Relaxed point defects in ZnN6 (P21/c)

Each is one defect in a periodic cell, named by the atoms that it adds and removes. Nearby atoms may have rearranged, and its site needn't be the most stable one. Unless it was free, the lattice is the bulk crystal's, which may come from another functional.

Cr in place of one Zn atom (CrN96Zn15, charge -1, atomic moments summing to 2.7 μB), relaxed in HSE06:
112
Lattice="-6.1083 0 6.7497 -7.6254 0 -6.8129 0 -16.0526 0" pbc="T T T"
N -7.337 -4.067 -6.181
Cr -7.763 -14.988 -5.488
N -7.408 -0.997 -5.524
N -7.246 -4.88 -5.394
N -5.84 -12.695 -5.053
N -9.039 -8.602 -4.639
N -5.596 -8.555 -4.643
N -7.18 -5.762 -4.56
N -6.998 -1.647 -4.606
N -5.765 -11.698 -4.496
N -9.29 -11.735 -4.408
Zn -8.895 -6.631 -4.08
Zn -5.475 -6.602 -4.001
N -6.618 -2.248 -3.711
N -10.105 -1.629 -3.709
N -7.667 -14.944 -3.594
N -4.282 -14.379 -3.152
Zn -5.6 -9.494 -2.875
Zn -9.034 -9.438 -2.807
N -7.403 -14.681 -2.451
N -8.732 -4.292 -2.36
N -10.758 -10.25 -2.289
N -7.323 -10.282 -2.319
N -3.89 -10.282 -2.296
N -10.836 -14.986 -2.247
N -3.957 -14.885 -2.186
N -8.871 -7.455 -2.242
N -5.475 -7.509 -2.207
N -5.191 -4.394 -2.088
N -8.618 -3.313 -1.79
N -10.688 -11.287 -1.66
N -3.817 -11.268 -1.59
N -7.257 -11.249 -1.587
N -5.128 -3.352 -1.635
N -7.022 -15.33 -1.424
N -1.59 -6.953 -1.253
N -11.844 -6.844 -1.332
N -11.931 -2.207 -1.274
N -10.384 -15.447 -1.231
N -3.605 -15.415 -1.161
N -5.011 -7.099 -1.176
N -8.448 -6.98 -1.221
N -8.512 -2.272 -1.183
N -5.091 -2.241 -1.159
N -1.649 -2.2 -1.189
N -10.592 -12.251 -1.069
Zn -6.809 -1.183 -1.033
N -3.715 -12.18 -0.923
N -7.164 -12.14 -0.892
Zn -10.21 -1.354 -0.735
Zn -3.382 -1.325 -0.738
N -11.428 -6.344 -0.396
N -8.052 -6.527 -0.253
N -1.164 -6.515 -0.291
N -4.573 -6.706 -0.199
N -12.577 -9.366 0.09
N -9.14 -9.643 0.189
N -2.325 -9.505 0.213
N -5.706 -9.724 0.265
Zn -6.937 -14.559 0.351
Zn -10.367 -14.647 0.637
Zn -3.52 -14.666 0.726
N -3.138 -3.898 0.834
N -10.037 -3.776 0.972
N -6.574 -3.776 0.993
N -6.782 -0.513 0.966
N -8.633 -13.801 1.124
N -5.26 -13.797 1.146
N -12.047 -13.738 1.105
N -8.732 -9.156 1.135
N -12.154 -8.972 1.07
N -10.241 -0.584 1.141
N -1.842 -13.741 1.201
N -5.305 -9.216 1.202
N -1.884 -9.066 1.167
N -3.289 -0.603 1.158
N -3.045 -4.815 1.498
N -6.489 -4.752 1.567
N -9.944 -4.73 1.581
N -8.545 -12.801 1.8
N -1.777 -12.71 1.823
N -5.185 -12.836 1.878
N -6.363 -0.909 2.017
N -8.296 -8.644 2.134
N -4.87 -8.677 2.188
N -9.872 -5.754 2.231
N -6.429 -5.799 2.185
N -2.981 -5.797 2.207
N -2.875 -1.13 2.157
N -9.78 -1.045 2.154
N -8.434 -11.862 2.433
N -5.08 -11.94 2.572
Zn -8.152 -6.664 2.612
Zn -4.715 -6.689 2.585
N -5.97 -1.277 3.03
N -9.355 -1.484 3.117
N -3.635 -14.55 3.602
Zn -8.273 -9.424 4.003
N -7.026 -14.28 4.07
Zn -4.848 -9.375 4.093
N -4.506 -4.049 4.095
N -7.909 -4.13 4.23
N -6.564 -10.24 4.537
N -8.161 -7.427 4.491
N -4.67 -7.375 4.498
N -4.394 -3.159 4.793
N -7.823 -3.195 4.872
N -6.666 -14.821 5.007
N -6.488 -11.15 5.344
N -6.275 -15.406 5.991
N -6.387 -11.985 6.104
Zn -6.026 -1.351 6.056

Cr in place of one Zn atom (CrN96Zn15, charge -2, atomic moments summing to 3.3 μB), loosely relaxed in HSE06:
112
Lattice="-6.1083 0 6.7497 -7.6254 0 -6.8129 0 -16.0526 0" pbc="T T T"
N -7.353 -4.227 -6.331
N -7.395 -1.116 -5.817
N -7.252 -4.967 -5.479
Cr -7.726 -15.077 -5.427
N -5.831 -12.716 -5.005
N -7.007 -1.801 -4.94
N -9.4 -12.8 -4.834
N -9.057 -8.611 -4.585
N -5.562 -8.526 -4.597
N -7.182 -5.784 -4.578
N -5.754 -11.706 -4.469
N -9.291 -11.83 -4.239
Zn -8.9 -6.608 -4.042
N -6.643 -2.386 -4.007
Zn -5.474 -6.534 -3.933
N -10.175 -1.745 -3.824
N -7.478 -15.442 -3.542
N -4.203 -14.34 -3.164
Zn -9.015 -9.458 -2.758
Zn -5.577 -9.491 -2.84
N -7.394 -14.69 -2.516
N -8.804 -4.375 -2.437
N -7.293 -10.277 -2.284
N -3.866 -10.294 -2.285
N -10.873 -14.974 -2.231
N -3.88 -14.862 -2.206
N -10.757 -10.247 -2.249
N -8.844 -7.46 -2.219
N -5.442 -7.505 -2.179
Zn -6.898 -1.06 -2.218
N -5.355 -4.437 -2.096
N -11.99 -3.205 -1.984
N -8.656 -3.355 -1.948
N -5.238 -3.352 -1.754
N -10.695 -11.29 -1.63
N -3.797 -11.281 -1.581
N -7.223 -11.219 -1.515
N -6.996 -15.308 -1.432
N -8.483 -2.274 -1.44
N -5.186 -2.197 -1.416
N -11.803 -6.875 -1.291
N -11.881 -2.243 -1.263
N -10.433 -15.46 -1.222
N -3.522 -15.405 -1.19
N -8.42 -6.969 -1.206
N -1.587 -7.037 -1.219
N -1.716 -2.201 -1.182
N -4.98 -7.088 -1.15
N -10.601 -12.26 -1.048
N -3.701 -12.194 -0.914
N -7.13 -12.08 -0.786
Zn -10.127 -1.365 -0.791
Zn -3.506 -1.337 -0.797
N -11.361 -6.387 -0.36
N -4.544 -6.692 -0.174
N -1.166 -6.63 -0.243
N -8.022 -6.503 -0.244
N -12.568 -9.318 0.14
N -9.147 -9.566 0.177
Zn -6.944 -14.666 0.341
N -5.704 -9.636 0.266
N -2.37 -9.531 0.287
Zn -10.36 -14.678 0.654
Zn -3.495 -14.697 0.722
N -3.17 -3.96 0.774
N -9.941 -3.836 0.873
N -8.64 -13.785 1.111
N -5.237 -13.814 1.123
N -8.726 -9.104 1.129
N -12.133 -8.936 1.12
N -10.156 -0.621 1.099
N -3.434 -0.647 1.117
N -12.04 -13.768 1.171
N -5.325 -9.157 1.226
N -1.917 -9.088 1.235
N -6.502 -3.637 1.244
N -1.835 -13.822 1.345
N -3.065 -4.85 1.472
N -9.892 -4.749 1.546
N -6.887 -0.328 1.49
N -8.558 -12.75 1.724
N -6.463 -4.667 1.72
N -5.173 -12.812 1.796
N -8.277 -8.619 2.136
N -2.979 -1.206 2.081
N -9.734 -1.11 2.114
N -4.914 -8.643 2.236
N -6.432 -5.773 2.232
N -2.99 -5.809 2.211
N -8.45 -11.769 2.296
N -9.858 -5.731 2.261
N -5.089 -11.868 2.43
N -6.399 -0.646 2.503
Zn -4.725 -6.653 2.661
Zn -8.145 -6.637 2.666
N -9.345 -1.578 3.078
N -5.887 -1.023 3.483
N -3.671 -14.508 3.631
Zn -8.249 -9.478 3.963
Zn -4.849 -9.398 4.111
N -7.053 -13.927 4.176
N -4.525 -4.111 4.154
N -7.926 -4.23 4.388
N -8.149 -7.479 4.507
N -4.651 -7.395 4.545
N -6.557 -10.265 4.587
N -7.874 -3.241 4.955
N -6.684 -14.557 5.055
N -6.507 -11.092 5.482
Zn -6.039 -1.158 5.584
N -6.291 -15.244 5.966
N -6.428 -11.844 6.325

V in place of one Zn atom (N96VZn15, charge +3), loosely relaxed in r2SCAN+rVV10:
112
Lattice="-6.1083 0 6.7497 -7.6254 0 -6.8129 0 -16.0526 0" pbc="T T T"
N -7.391 -3.839 -5.979
V -7.691 -14.864 -5.631
N -7.492 -0.736 -5.488
N -7.269 -4.75 -5.291
N -5.948 -12.834 -5.148
N -9.331 -11.839 -4.599
N -5.821 -11.833 -4.623
N -9.054 -8.588 -4.554
N -7.181 -5.724 -4.566
N -5.587 -8.576 -4.544
N -7.077 -1.325 -4.482
Zn -8.894 -6.616 -4.103
Zn -5.48 -6.606 -4.062
N -7.666 -14.739 -3.712
N -10.078 -1.544 -3.668
N -6.691 -1.913 -3.59
N -4.414 -14.489 -3.222
N -7.381 -14.989 -2.586
Zn -8.995 -9.313 -2.644
Zn -5.538 -9.342 -2.647
N -8.777 -4.169 -2.554
N -5.192 -4.261 -2.523
N -7.273 -10.292 -2.365
N -10.757 -14.962 -2.331
N -4.032 -14.98 -2.251
N -10.699 -10.299 -2.323
N -3.843 -10.305 -2.275
N -8.825 -7.357 -2.214
N -5.429 -7.388 -2.187
N -8.613 -3.281 -1.851
N -5.139 -3.365 -1.812
N -7.219 -11.319 -1.71
N -10.658 -11.289 -1.614
N -3.753 -11.295 -1.567
N -7.115 -15.249 -1.49
N -10.371 -15.478 -1.305
N -11.879 -6.877 -1.29
N -3.624 -15.498 -1.235
N -1.587 -6.932 -1.206
N -8.419 -6.836 -1.196
N -11.95 -2.208 -1.232
N -1.675 -2.195 -1.187
N -7.145 -12.292 -1.103
N -5.038 -6.899 -1.149
N -5.13 -2.389 -1.07
N -8.471 -2.297 -1.126
N -10.596 -12.224 -0.949
N -3.633 -12.227 -0.907
Zn -10.209 -1.416 -0.769
Zn -3.439 -1.433 -0.728
N -11.527 -6.366 -0.322
N -1.208 -6.45 -0.234
N -4.678 -6.42 -0.168
N -8.039 -6.328 -0.237
Zn -6.824 -2.163 -0.051
N -9.024 -9.598 0.131
N -5.651 -9.629 0.159
N -12.438 -9.508 0.164
N -2.216 -9.548 0.247
Zn -10.303 -14.729 0.539
Zn -6.96 -14.673 0.493
Zn -3.592 -14.766 0.632
N -10.026 -3.801 0.922
N -3.156 -3.81 0.921
N -12.153 -13.91 0.988
N -8.647 -13.869 1.08
N -5.269 -13.869 1.081
N -1.753 -13.944 1.104
N -5.276 -9.159 1.14
N -8.649 -9.142 1.118
N -10.299 -0.618 1.098
N -3.319 -0.64 1.141
N -6.776 -0.541 1.104
N -12.081 -9.05 1.159
N -1.836 -9.077 1.227
N -6.648 -3.62 1.347
N -9.923 -4.764 1.536
N -3.054 -4.76 1.556
N -1.734 -12.852 1.699
N -8.578 -12.832 1.733
N -5.196 -12.833 1.738
N -6.523 -4.689 1.764
N -9.861 -1.087 2.132
N -8.242 -8.668 2.158
N -4.877 -8.667 2.174
N -9.853 -5.794 2.185
N -6.431 -5.782 2.246
N -2.984 -5.774 2.229
N -2.88 -1.105 2.171
N -6.329 -0.748 2.226
N -8.496 -11.877 2.356
N -5.09 -11.883 2.364
Zn -8.18 -6.71 2.645
Zn -4.68 -6.711 2.605
N -9.465 -1.54 3.112
N -5.904 -0.95 3.27
N -3.491 -14.472 3.503
N -6.961 -14.264 4.079
Zn -8.225 -9.41 4.055
Zn -4.796 -9.384 4.076
N -4.564 -4.045 4.1
N -7.942 -4.168 4.258
N -6.51 -10.277 4.536
N -8.107 -7.442 4.52
N -4.633 -7.416 4.502
N -4.435 -3.163 4.816
N -7.841 -3.222 4.892
N -6.651 -14.776 5.051
N -6.441 -11.186 5.344
N -6.3 -15.391 6.058
N -6.346 -12.037 6.108
Zn -6.061 -1.535 6.159

V in place of one Zn atom (N96VZn15, charge +1, atomic moments summing to 1.8 μB), loosely relaxed in r2SCAN+rVV10:
112
Lattice="-6.1083 0 6.7497 -7.6254 0 -6.8129 0 -16.0526 0" pbc="T T T"
N -7.352 -3.995 -6.093
V -7.684 -14.91 -5.715
N -7.493 -0.835 -5.578
N -7.244 -4.857 -5.346
N -5.923 -12.803 -5.04
N -9.045 -8.645 -4.553
N -5.585 -8.602 -4.551
N -7.164 -5.784 -4.555
N -7.088 -1.477 -4.62
N -5.827 -11.82 -4.465
N -9.25 -11.9 -4.301
Zn -8.881 -6.671 -4.105
Zn -5.45 -6.636 -4.044
N -6.703 -2.088 -3.735
N -10.11 -1.552 -3.708
N -7.638 -14.889 -3.566
N -4.338 -14.442 -3.233
Zn -9.027 -9.362 -2.653
Zn -5.584 -9.375 -2.672
N -7.321 -15.195 -2.493
N -8.736 -4.228 -2.434
N -10.835 -14.952 -2.317
N -3.964 -14.922 -2.256
N -10.757 -10.261 -2.288
N -7.306 -10.299 -2.299
N -3.87 -10.273 -2.27
N -5.202 -4.318 -2.277
N -8.836 -7.406 -2.212
N -5.463 -7.427 -2.172
N -7.231 -11.387 -1.764
N -8.623 -3.274 -1.813
N -5.141 -3.318 -1.724
N -10.701 -11.272 -1.61
N -3.763 -11.277 -1.587
N -7.01 -15.526 -1.39
N -10.372 -15.431 -1.304
N -7.132 -12.423 -1.275
N -11.851 -6.888 -1.283
N -11.963 -2.187 -1.261
N -3.564 -15.426 -1.23
N -1.583 -6.961 -1.201
N -8.421 -6.896 -1.194
N -8.536 -2.237 -1.166
N -1.674 -2.2 -1.197
N -5.011 -6.967 -1.145
N -5.107 -2.238 -1.149
N -10.618 -12.223 -0.972
N -3.626 -12.218 -0.945
Zn -10.256 -1.352 -0.769
Zn -3.394 -1.35 -0.749
Zn -6.831 -1.514 -0.543
N -11.445 -6.412 -0.319
N -4.589 -6.519 -0.174
N -1.172 -6.528 -0.219
N -8.03 -6.401 -0.233
N -5.699 -9.661 0.213
N -9.095 -9.581 0.154
N -12.522 -9.475 0.167
N -2.294 -9.588 0.278
Zn -6.93 -14.554 0.398
Zn -10.346 -14.632 0.536
Zn -3.523 -14.653 0.628
N -3.131 -3.853 0.889
N -10.053 -3.798 0.933
N -12.118 -13.831 1.042
N -8.64 -13.785 1.015
N -5.241 -13.78 1.036
N -8.694 -9.109 1.125
N -6.583 -3.686 1.099
N -10.279 -0.55 1.089
N -3.322 -0.573 1.123
N -6.8 -0.446 1.112
N -1.77 -13.864 1.191
N -5.306 -9.166 1.175
N -12.123 -9.051 1.158
N -1.872 -9.13 1.244
N -3.03 -4.789 1.543
N -9.939 -4.749 1.563
N -6.482 -4.695 1.64
N -8.58 -12.78 1.712
N -5.171 -12.79 1.755
N -1.717 -12.855 1.891
N -8.265 -8.622 2.147
N -2.897 -1.077 2.141
N -9.83 -1.032 2.11
N -4.885 -8.654 2.19
N -9.848 -5.766 2.232
N -6.406 -5.762 2.22
N -2.961 -5.79 2.238
N -6.373 -0.805 2.19
N -8.503 -11.851 2.376
N -5.066 -11.88 2.441
Zn -8.124 -6.651 2.645
Zn -4.691 -6.681 2.613
N -9.419 -1.495 3.079
N -5.972 -1.136 3.214
N -3.64 -14.496 3.532
N -7 -14.254 3.915
Zn -8.263 -9.384 4.023
Zn -4.849 -9.361 4.094
N -4.524 -4.1 4.167
N -7.94 -4.191 4.281
N -6.561 -10.253 4.534
N -8.135 -7.422 4.517
N -4.66 -7.392 4.515
N -4.419 -3.178 4.837
N -6.66 -14.788 4.869
N -7.845 -3.23 4.897
N -6.492 -11.167 5.341
N -6.29 -15.395 5.864
Zn -6.064 -1.365 5.965
N -6.397 -12.014 6.107

V in place of one Zn atom (N96VZn15, charge -1), loosely relaxed in r2SCAN+rVV10:
112
Lattice="-6.1083 0 6.7497 -7.6254 0 -6.8129 0 -16.0526 0" pbc="T T T"
N -7.257 -4.008 -6.024
N -7.837 -1.124 -5.361
N -7.196 -4.873 -5.276
N -5.749 -12.67 -4.906
N -9.382 -11.755 -4.46
N -5.613 -8.651 -4.53
N -9.05 -8.591 -4.519
N -7.153 -5.808 -4.487
N -7.192 -1.318 -4.39
N -5.63 -11.826 -4.141
Zn -5.435 -6.674 -4.049
Zn -8.883 -6.618 -4.006
N -10.287 -1.629 -3.621
N -6.571 -1.517 -3.412
N -7.783 -14.115 -3.324
N -4.296 -14.454 -3.206
Zn -9.057 -9.354 -2.645
Zn -5.582 -9.382 -2.644
N -10.724 -14.931 -2.368
N -7.378 -14.682 -2.41
N -8.718 -4.262 -2.405
N -7.329 -10.251 -2.255
N -5.171 -4.31 -2.34
N -3.971 -14.937 -2.214
N -10.73 -10.31 -2.241
N -3.875 -10.252 -2.213
N -5.447 -7.422 -2.165
N -8.882 -7.404 -2.148
N -8.63 -3.27 -1.835
N -5.054 -3.328 -1.758
N -12.104 -3.163 -1.771
N -10.587 -11.348 -1.619
N -3.845 -11.264 -1.533
N -7.232 -11.233 -1.537
N -6.946 -15.277 -1.448
N -10.314 -15.409 -1.336
Zn -6.751 -1.241 -1.275
N -3.616 -15.447 -1.178
N -8.534 -2.217 -1.226
N -12.014 -2.096 -1.185
N -1.56 -2.065 -1.184
N -11.863 -7.068 -1.144
N -4.976 -6.97 -1.144
N -1.579 -6.96 -1.15
N -8.431 -6.938 -1.125
N -5.004 -2.281 -1.135
N -10.454 -12.325 -1.032
N -3.8 -12.211 -0.889
N -7.096 -12.148 -0.86
Zn -10.241 -1.324 -0.807
Zn -3.333 -1.354 -0.7
N -11.444 -6.603 -0.177
N -8.01 -6.494 -0.153
N -4.541 -6.545 -0.169
N -1.183 -6.504 -0.171
V -13.671 -13.795 -0.02
N -9.181 -9.541 0.195
N -12.644 -9.7 0.313
N -5.739 -9.55 0.258
N -2.373 -9.473 0.316
Zn -10.389 -14.658 0.539
Zn -6.904 -14.686 0.464
Zn -3.451 -14.702 0.701
N -6.518 -4.036 0.8
N -6.75 -0.617 0.787
N -10.003 -3.861 0.906
N -8.634 -13.853 0.99
N -1.75 -13.677 0.961
N -3.11 -3.9 0.961
N -5.212 -13.874 1.095
N -11.997 -13.617 1.081
N -10.311 -0.556 1.071
N -12.198 -9.179 1.239
N -8.773 -9.094 1.175
N -3.3 -0.596 1.172
N -5.323 -9.145 1.253
N -1.918 -9.043 1.28
N -6.427 -4.911 1.533
N -8.592 -12.796 1.603
N -9.903 -4.794 1.564
N -3.058 -4.823 1.639
N -5.161 -12.834 1.735
N -1.779 -12.668 1.663
N -6.313 -1.185 1.767
N -9.842 -1.044 2.08
N -8.533 -11.816 2.193
N -8.345 -8.632 2.206
N -2.971 -1.12 2.211
N -5.076 -11.869 2.346
N -4.883 -8.726 2.3
N -6.374 -5.862 2.303
N -9.827 -5.794 2.262
N -3.005 -5.813 2.355
Zn -8.119 -6.677 2.72
N -5.909 -1.731 2.698
Zn -4.688 -6.763 2.802
N -9.413 -1.519 3.034
N -7.11 -14.45 3.293
N -3.476 -14.467 3.462
N -7.284 -15.41 3.833
Zn -8.215 -9.453 4.068
Zn -4.929 -9.601 4.198
N -7.802 -4.067 4.309
N -6.63 -10.443 4.53
N -4.565 -4.166 4.492
N -8.117 -7.451 4.579
N -4.675 -7.564 4.655
N -7.715 -3.099 4.919
N -6.943 -11.557 5.079
N -6.228 -12.434 5.61
N -5.89 -15.22 6.024
Zn -6.023 -1.097 6.224

V in place of one Zn atom (N96VZn15, charge -3, atomic moments summing to 1.7 μB), loosely relaxed in r2SCAN+rVV10:
112
Lattice="-6.1083 0 6.7497 -7.6254 0 -6.8129 0 -16.0526 0" pbc="T T T"
N -7.372 -3.862 -5.698
N -7.589 -0.647 -5.386
N -7.301 -4.862 -5.139
N -5.829 -12.802 -4.864
N -9.069 -8.716 -4.653
N -5.719 -8.731 -4.563
N -7.225 -5.923 -4.544
N -7.083 -0.972 -4.367
Zn -5.444 -6.772 -4.266
N -5.757 -11.926 -4.127
Zn -8.871 -6.862 -3.907
Zn -8.972 -10.503 -3.651
N -10.144 -1.563 -3.567
N -6.594 -1.25 -3.341
N -4.434 -14.557 -3.153
N -7.843 -14.024 -2.899
Zn -5.73 -9.343 -2.624
N -8.619 -4.161 -2.49
N -5.217 -4.119 -2.538
N -10.686 -10.481 -2.419
N -10.762 -14.978 -2.252
N -7.439 -10.322 -2.328
N -3.977 -10.167 -2.254
N -5.469 -7.354 -2.293
N -4.05 -15.003 -2.163
N -7.432 -14.637 -2.018
N -8.865 -7.347 -2.034
N -8.537 -3.221 -1.835
N -5.082 -3.212 -1.848
N -10.597 -11.428 -1.664
N -3.973 -11.216 -1.629
N -12.039 -3.22 -1.621
N -7.337 -11.155 -1.438
N -4.966 -6.863 -1.308
N -10.333 -15.448 -1.217
N -3.653 -15.459 -1.118
N -6.998 -15.279 -1.081
N -11.832 -7.167 -1.135
N -8.461 -2.223 -1.139
N -5.001 -2.24 -1.116
N -11.962 -2.134 -1.071
N -1.559 -2.062 -1.051
Zn -6.726 -1.192 -1.062
N -3.976 -12.203 -1.044
N -8.414 -6.901 -1.033
N -10.486 -12.31 -0.932
Zn -10.176 -1.343 -0.714
N -7.222 -11.91 -0.582
Zn -3.335 -1.312 -0.61
N -1.09 -6.315 -0.486
N -4.501 -6.395 -0.365
N -11.454 -6.735 -0.131
V -0.026 -13.522 0.022
N -7.98 -6.507 -0.023
N -5.86 -9.313 0.126
N -2.514 -9.043 0.072
N -9.438 -9.687 0.192
N -12.721 -9.795 0.273
Zn -10.375 -14.645 0.621
Zn -3.453 -14.591 0.787
N -1.734 -13.824 0.788
N -6.41 -3.976 0.819
Zn -6.937 -14.805 0.94
N -10.078 -3.812 0.857
N -12.033 -13.751 1.12
N -8.967 -9.189 1.114
N -5.383 -8.998 1.128
N -1.989 -8.866 1.076
N -3.029 -3.928 1.098
N -6.719 -0.745 1.055
N -8.659 -13.869 1.177
N -5.242 -13.855 1.221
N -12.286 -9.273 1.2
N -10.186 -0.581 1.161
N -3.371 -0.602 1.267
N -1.301 -12.706 1.375
N -6.326 -4.867 1.535
N -9.973 -4.759 1.5
N -5.204 -12.728 1.692
N -2.981 -4.9 1.706
N -8.655 -12.819 1.803
N -6.257 -1.291 2.031
N -5.111 -11.669 2.116
N -8.476 -8.676 2.097
N -1.969 -12.013 2.167
N -4.885 -8.687 2.184
N -9.869 -5.755 2.19
N -9.733 -1.06 2.175
Zn -8.108 -6.744 2.325
N -2.946 -5.937 2.348
N -6.31 -5.83 2.287
N -2.928 -1.099 2.274
N -8.639 -11.832 2.382
Zn -4.67 -6.805 2.842
N -5.824 -1.804 2.968
N -9.309 -1.515 3.144
N -7.081 -14.918 3.431
N -3.534 -14.527 3.584
Zn -4.893 -9.799 4.031
Zn -8.293 -9.367 4.022
N -8.137 -7.303 4.333
N -7.776 -3.966 4.293
N -6.55 -15.151 4.431
N -6.686 -10.303 4.408
N -4.6 -7.636 4.643
N -4.483 -4.241 4.672
N -7.705 -3.051 4.978
N -7.026 -11.399 5.063
N -7.648 -6.791 5.312
N -6.028 -15.341 5.511
N -6.156 -12.223 5.471
Zn -5.988 -1.145 6.297

V in place of one Zn atom (N96VZn15, charge -2, atomic moments summing to 0.9 μB), loosely relaxed in r2SCAN+rVV10:
112
Lattice="-6.1083 0 6.7497 -7.6254 0 -6.8129 0 -16.0526 0" pbc="T T T"
N -7.33 -4.146 -6.163
N -7.49 -1.038 -5.699
N -7.224 -4.975 -5.382
V -7.883 -15.024 -5.299
N -6.987 -13.378 -5.103
N -7.127 -12.158 -4.774
N -7.029 -1.661 -4.797
N -8.49 -11.853 -4.562
N -9.006 -8.662 -4.626
N -5.543 -8.63 -4.56
N -7.128 -5.874 -4.555
Zn -5.374 -6.632 -4.059
Zn -8.8 -6.736 -3.908
N -6.609 -2.204 -3.854
N -10.193 -1.781 -3.724
N -7.826 -15.384 -3.462
Zn -8.86 -10.265 -3.443
N -4.376 -14.176 -3.009
Zn -5.571 -9.349 -2.654
N -10.641 -10.508 -2.504
N -7.64 -14.684 -2.387
N -7.231 -10.332 -2.282
N -3.823 -10.223 -2.32
N -8.743 -4.342 -2.33
N -10.95 -14.994 -2.193
N -5.382 -7.398 -2.196
N -4.037 -14.741 -2.066
N -8.699 -7.429 -2.087
N -5.225 -4.328 -2.133
Zn -6.893 -1.096 -1.992
N -8.639 -3.314 -1.825
N -11.978 -3.21 -1.845
N -10.699 -11.436 -1.708
N -5.178 -3.262 -1.702
N -7.146 -11.233 -1.459
N -3.73 -11.165 -1.544
N -7.11 -15.308 -1.378
N -11.694 -7.004 -1.26
N -8.502 -2.22 -1.306
N -5.194 -2.122 -1.274
N -10.48 -15.444 -1.171
N -4.878 -6.96 -1.185
N -11.911 -2.21 -1.153
N -3.677 -15.323 -1.064
N -8.305 -6.94 -1.078
N -1.728 -2.145 -1.138
N -10.735 -12.292 -0.946
N -3.625 -12.039 -0.811
N -7.058 -12.046 -0.658
Zn -10.167 -1.341 -0.671
Zn -3.482 -1.25 -0.748
N -1.025 -6.487 -0.525
N -11.336 -6.519 -0.28
N -4.413 -6.544 -0.222
N -7.912 -6.494 -0.074
N -9.21 -9.787 0.116
N -5.649 -9.505 0.132
N -2.309 -9.21 0.081
N -12.441 -9.531 0.153
Zn -6.944 -14.661 0.423
Zn -10.412 -14.562 0.674
Zn -3.453 -14.637 0.877
N -3.022 -3.98 0.854
N -8.738 -9.259 1.018
N -9.98 -3.71 0.984
N -8.658 -13.785 1.136
N -5.25 -13.792 1.145
N -12.061 -9.098 1.148
N -5.234 -9.082 1.117
N -1.853 -8.935 1.097
N -3.352 -0.612 1.192
N -10.155 -0.525 1.171
N -12.192 -14.169 1.27
N -6.296 -3.551 1.394
N -1.77 -13.812 1.472
N -2.911 -4.89 1.54
N -6.856 -0.338 1.491
N -9.894 -4.693 1.569
N -8.572 -12.77 1.799
N -5.228 -12.76 1.786
N -6.272 -4.621 1.803
N -1.886 -12.603 1.9
N -8.233 -8.71 1.977
N -4.796 -8.631 2.149
Zn -8.037 -6.711 2.219
N -9.8 -5.735 2.197
N -2.954 -1.21 2.167
N -9.763 -0.956 2.228
N -2.845 -5.877 2.26
N -6.278 -5.76 2.257
N -8.459 -11.816 2.429
N -5.183 -11.785 2.394
N -6.373 -0.64 2.524
Zn -4.604 -6.67 2.703
N -9.396 -1.36 3.243
N -5.868 -1.01 3.519
N -3.781 -14.553 3.659
Zn -8.218 -9.368 3.871
Zn -4.683 -9.476 3.984
N -7.179 -14.081 4.102
N -8.078 -7.373 4.249
N -7.966 -4.061 4.224
N -4.46 -4.154 4.32
N -6.49 -10.121 4.488
N -4.449 -7.511 4.523
N -7.901 -3.131 4.896
N -6.85 -14.658 5.042
N -6.515 -11.07 5.265
N -7.587 -6.913 5.256
Zn -6.049 -1.163 5.645
N -6.504 -15.292 6.021
N -6.524 -11.939 6.008
